Relaxed point defects in Ta5Au (Cmmm)

Each is one defect in a periodic cell, named by the atoms that it adds and removes. Nearby atoms may have rearranged, and its site needn't be the most stable one. Unless it was free, the lattice is the bulk crystal's, which may come from another functional.

V in place of one Ta atom (Au8Ta39V, net moment 2.1 μB), relaxed in r2SCAN:
48
Lattice="-5.1613 -6.7222 -4.6106 -5.1613 6.7222 -4.6106 13.7634 0 0" pbc="T T T"
Ta -6.868 0 -9.2
Au 1.74 0 -6.974
Au 5.104 0 -6.96
Ta 3.431 -2.251 -6.927
Ta -6.892 -2.238 -6.912
Ta -3.431 -2.235 -6.902
Ta 0.009 -2.247 -6.924
Au -5.153 0 -6.892
Au -1.693 0 -6.912
Ta -6.892 2.238 -6.912
Ta -3.431 2.235 -6.902
Ta 0.009 2.247 -6.924
Ta 3.431 2.251 -6.927
Ta -3.453 -4.49 -4.605
Ta 0.002 -4.492 -4.605
Ta 3.439 -4.492 -4.616
Ta 6.893 -4.49 -4.616
Ta -5.161 -2.219 -4.611
Ta -1.701 -2.226 -4.603
Ta 1.72 -2.248 -4.611
Ta 5.142 -2.226 -4.619
Ta -3.405 0 -4.587
Ta 0.029 0 -4.614
Ta 3.412 0 -4.607
Ta 6.846 0 -4.634
Ta -5.161 2.219 -4.611
Ta -1.701 2.226 -4.603
Ta 1.72 2.248 -4.611
Ta 5.142 2.226 -4.619
Ta -3.453 4.49 -4.605
Ta 0.002 4.492 -4.605
Ta 3.439 4.492 -4.616
Ta 6.893 4.49 -4.616
Ta 0.009 -2.251 -2.294
Ta 3.432 -2.247 -2.297
Ta 6.872 -2.235 -2.32
Ta 10.333 -2.238 -2.309
Au -1.663 0 -2.261
Au 5.134 0 -2.309
Au 8.594 0 -2.33
Ta 3.432 2.247 -2.297
Ta 6.872 2.235 -2.32
Ta 10.333 2.238 -2.309
Ta 0.009 2.251 -2.294
Au 1.701 0 -2.248
V 0 0 0
Ta 6.882 0 0
Ta 10.309 0 -0.022

V in place of one Au atom (Au7Ta40V, net moment 0.4 μB), relaxed in r2SCAN:
48
Lattice="-5.1613 -6.7222 -4.6106 -5.1613 6.7222 -4.6106 13.7634 0 0" pbc="T T T"
Ta -6.973 0 -9.189
Ta -3.471 0 -9.201
Ta -6.97 -2.252 -6.917
Ta 3.529 -2.252 -6.915
Ta -3.484 -2.188 -6.907
Ta 0.043 -2.188 -6.925
Au -5.336 0 -6.902
Au -1.72 0 -6.916
Au 1.895 0 -6.93
V 5.161 0 -6.916
Ta -3.484 2.188 -6.907
Ta 0.043 2.188 -6.925
Ta -6.97 2.252 -6.917
Ta 3.529 2.252 -6.915
Ta -0.019 -4.472 -4.613
Ta 3.427 -4.53 -4.598
Ta 6.914 -4.511 -4.619
Ta -3.44 -4.435 -4.62
Ta 1.739 -2.25 -4.608
Ta 5.16 -2.287 -4.601
Ta -1.707 -2.192 -4.623
Ta 8.569 -2.211 -4.602
Ta -3.451 0 -4.608
Ta 0.03 0 -4.631
Ta 3.533 0 -4.643
Ta 6.773 0 -4.608
Ta -1.707 2.192 -4.623
Ta 8.569 2.211 -4.602
Ta 1.739 2.25 -4.608
Ta 5.16 2.287 -4.601
Ta -3.44 4.435 -4.62
Ta -0.019 4.472 -4.613
Ta 3.427 4.53 -4.598
Ta 6.914 4.511 -4.619
Au 1.804 0 -2.353
Ta 0.021 -2.265 -2.317
Ta 3.441 -2.307 -2.305
Ta 6.86 -2.265 -2.294
Ta 10.323 -2.167 -2.305
Au -1.629 0 -2.295
Au 5.078 0 -2.257
Au 8.51 0 -2.316
Ta 10.323 2.167 -2.305
Ta 0.021 2.265 -2.317
Ta 3.441 2.307 -2.305
Ta 6.86 2.265 -2.294
Ta 0.109 0 -0.002
Ta 10.332 0 -0.003

Co in place of one Ta atom (Au8CoTa39, net moment 1.6 μB), relaxed in r2SCAN:
48
Lattice="-5.1613 -6.7222 -4.6106 -5.1613 6.7222 -4.6106 13.7634 0 0" pbc="T T T"
Ta -6.812 0 -9.2
Au 1.714 0 -6.981
Au 5.15 0 -6.989
Ta -6.863 -2.254 -6.913
Ta -3.433 -2.295 -6.885
Ta -0.024 -2.225 -6.932
Ta 3.436 -2.191 -6.948
Au -5.067 0 -6.866
Au -1.803 0 -6.896
Ta -0.024 2.225 -6.932
Ta 3.436 2.191 -6.948
Ta -6.863 2.254 -6.913
Ta -3.433 2.295 -6.885
Ta 6.838 0 -4.689
Ta -3.442 -4.536 -4.605
Ta 0.023 -4.472 -4.603
Ta 3.418 -4.472 -4.619
Ta 6.883 -4.536 -4.617
Ta -5.161 -2.257 -4.611
Ta -1.705 -2.227 -4.585
Ta 1.72 -2.225 -4.611
Ta 5.146 -2.227 -4.636
Ta 0.018 0 -4.626
Ta 3.423 0 -4.595
Ta -1.705 2.227 -4.585
Ta 1.72 2.225 -4.611
Ta 5.146 2.227 -4.636
Ta -5.161 2.257 -4.611
Ta -3.442 4.536 -4.605
Ta 0.023 4.472 -4.603
Ta 3.418 4.472 -4.619
Ta 6.883 4.536 -4.617
Ta -3.397 0 -4.532
Au 8.508 0 -2.355
Ta 6.874 -2.295 -2.337
Ta 10.304 -2.254 -2.309
Ta 0.005 -2.191 -2.274
Ta 3.464 -2.225 -2.289
Au 5.243 0 -2.325
Ta 0.005 2.191 -2.274
Ta 3.464 2.225 -2.289
Ta 6.874 2.295 -2.337
Ta 10.304 2.254 -2.309
Au -1.709 0 -2.232
Au 1.727 0 -2.24
Co 0 0 0
Ta 6.882 0 0
Ta 10.253 0 -0.021

Co in place of one Au atom (Au7CoTa40, net moment 1.8 μB), relaxed in r2SCAN:
48
Lattice="-5.1613 -6.7222 -4.6106 -5.1613 6.7222 -4.6106 13.7634 0 0" pbc="T T T"
Ta -10.172 0 -9.197
Ta -3.474 0 -9.209
Ta -7.009 0 -9.143
Ta -6.967 -2.231 -6.91
Ta -3.474 -2.198 -6.915
Ta 0.034 -2.198 -6.917
Ta 3.526 -2.231 -6.922
Au -5.283 0 -6.893
Au -1.72 0 -6.916
Au 1.843 0 -6.939
Co 5.161 0 -6.916
Ta -6.967 2.231 -6.91
Ta -3.474 2.198 -6.915
Ta 0.034 2.198 -6.917
Ta 3.526 2.231 -6.922
Ta 3.568 0 -4.689
Ta -0.024 -4.481 -4.601
Ta 3.423 -4.521 -4.608
Ta 6.917 -4.516 -4.615
Ta -3.436 -4.429 -4.628
Ta 5.156 -2.293 -4.594
Ta -1.703 -2.201 -4.613
Ta 1.745 -2.242 -4.62
Ta 8.567 -2.207 -4.606
Ta -3.44 0 -4.601
Ta 0.033 0 -4.623
Ta 6.731 0 -4.635
Ta -1.703 2.201 -4.613
Ta 1.745 2.242 -4.62
Ta 8.567 2.207 -4.606
Ta 5.156 2.293 -4.594
Ta -3.436 4.429 -4.628
Ta -0.024 4.481 -4.601
Ta 3.423 4.521 -4.608
Ta 6.917 4.516 -4.615
Au 1.835 0 -2.371
Ta 0.026 -2.253 -2.313
Ta 3.441 -2.3 -2.305
Ta 6.855 -2.253 -2.298
Ta 10.323 -2.188 -2.305
Au -1.643 0 -2.281
Au 8.524 0 -2.33
Ta 10.323 2.188 -2.305
Ta 0.026 2.253 -2.313
Ta 3.441 2.3 -2.305
Ta 6.855 2.253 -2.298
Au 5.046 0 -2.239
Ta 10.322 0 -0.01
